Relaxed crystal structures

Mn11Pt29 (R-3m), relaxed in r2SCAN:
{"group": "R-3m", "cell": {"a": 5.553, "c": 134.51}, "sites": [["Pt", "6c", 0, 0, 0.6758], ["Pt", "18h", 0.5001, 0.4999, 0.6758], ["Mn", "6c", 0, 0, 0.0247], ["Mn", "18h", 0.5005, 0.4995, 0.0248], ["Pt", "6c", 0, 0, 0.3736], ["Pt", "18h", 0.5001, 0.4999, 0.3739], ["Mn", "6c", 0, 0, 0.7247], ["Pt", "18h", 0.4996, 0.5004, 0.7247], ["Mn", "6c", 0, 0, 0.0746], ["Pt", "18h", 0.4999, 0.5001, 0.0748], ["Mn", "6c", 0, 0, 0.4248], ["Pt", "18h", 0.5001, 0.4999, 0.4248], ["Mn", "6c", 0, 0, 0.7748], ["Pt", "18h", 0.5, 0.5, 0.7748], ["Mn", "6c", 0, 0, 0.1249], ["Pt", "18h", 0.5, 0.5, 0.1249], ["Mn", "6c", 0, 0, 0.4749], ["Pt", "18h", 0.5, 0.5, 0.4749], ["Mn", "6c", 0, 0, 0.825], ["Pt", "18h", 0.5, 0.5, 0.825]]}
